Relaxed point defects in Mg2SiO4 (Imma)

Each is one defect in a periodic cell, named by the atoms that it adds and removes. Nearby atoms may have rearranged, and its site needn't be the most stable one. Unless it was free, the lattice is the bulk crystal's, which may come from another functional.

One interstitial Pd atom (Mg32O64PdSi16), relaxed in r2SCAN with the lattice free:
113
Lattice="-5.7045 0.0001 8.4183 5.7045 0.0001 8.4183 -17.1136 11.4245 0.0003" pbc="T T T"
Mg -9.939 7.135 1.889
O -8.563 5.597 2.041
Mg -15.687 9.98 2.12
O 0 0.121 2.155
O -5.704 2.844 2.382
O -14.238 8.567 2.378
Si 0 1.382 3.217
Si -5.704 4.327 3.217
Pd -11.408 8.572 3.434
Mg -2.852 2.854 3.956
O -4.349 1.397 4.131
O -1.361 1.404 4.129
O -7.065 4.305 4.13
O -4.343 4.305 4.13
Mg -2.861 0.01 4.213
Mg -8.566 5.699 4.213
O -15.745 10.03 4.241
Mg -14.238 8.567 4.469
O -12.829 7.054 4.552
O -9.989 7.054 4.552
O -12.829 10.079 4.557
Si -17.113 10.071 5.136
Si -11.409 7.075 5.384
O -2.852 2.855 6.01
O -5.704 5.826 6.218
O -17.113 11.307 6.218
Mg -4.28 1.458 6.328
Mg -1.43 1.457 6.296
Mg 1.431 1.457 6.296
Mg -9.984 4.252 6.328
Mg -7.135 4.252 6.297
Mg -4.274 4.252 6.297
O -11.409 8.566 6.253
O -11.409 5.769 6.387
O -8.55 5.784 6.375
O -19.958 11.35 6.376
O -14.268 11.35 6.376
O 0 2.838 6.606
O -5.704 2.871 6.607
O -14.259 8.567 6.597
O -8.559 8.567 6.597
Si -14.237 7.064 7.402
Si -8.581 7.064 7.402
Si -19.99 10.069 7.402
Si -14.237 10.069 7.402
Mg -17.113 8.566 7.936
Mg 0 0.013 8.348
Mg -5.704 5.696 8.349
O -15.621 7.083 8.266
O -7.197 7.083 8.266
Mg -11.409 8.566 8.255
O -18.605 10.05 8.266
O -15.621 10.05 8.266
Mg -5.704 0.017 8.448
Mg -11.409 5.692 8.447
O -12.913 7.103 8.37
O -9.904 7.104 8.37
O -12.913 10.03 8.371
O -9.904 10.03 8.371
O -7.197 1.414 8.496
O -4.211 1.414 8.496
O -1.491 1.403 8.483
O 1.492 1.403 8.483
O -9.916 4.295 8.496
O -7.195 4.306 8.483
O -4.213 4.306 8.483
O -1.492 4.295 8.496
Mg 0 2.847 8.667
Mg -5.704 2.862 8.667
Si -2.849 1.375 9.397
Si 2.85 1.375 9.397
Si -8.554 4.334 9.397
Si -2.854 4.334 9.397
O -17.113 8.564 9.818
O -8.557 2.855 10.241
O -2.852 2.854 10.241
Mg -7.173 7.135 10.308
O -11.409 8.567 10.265
Mg -18.583 9.998 10.305
Mg -15.643 9.998 10.305
O -2.846 0.112 10.459
O 0 0.102 10.547
O 2.846 0.112 10.459
O -8.55 5.597 10.459
O -5.704 5.608 10.548
Mg -12.835 7.154 10.538
Mg -9.983 7.154 10.538
Mg -12.835 9.98 10.538
O -11.409 5.588 10.574
O -5.704 2.865 10.8
O -14.284 8.567 10.796
Si 0 1.348 11.631
Si -5.704 4.361 11.632
Mg -2.852 2.854 12.375
O -4.343 1.404 12.548
O -1.355 1.397 12.549
O -7.06 4.311 12.549
O -4.349 4.311 12.55
Mg -2.842 0.01 12.631
Mg -8.547 5.699 12.631
O -12.777 7.103 12.66
O -10.04 7.103 12.66
O -12.777 10.03 12.66
Mg -14.284 8.567 12.887
O -15.692 10.079 12.975
Si -11.409 7.062 13.554
Si -17.113 10.059 13.806
O -2.852 2.855 14.429
O -11.409 8.567 14.356
Mg -1.424 1.458 14.747
Mg -7.129 4.252 14.746
O -8.563 5.784 14.793
O -17.113 11.366 14.807
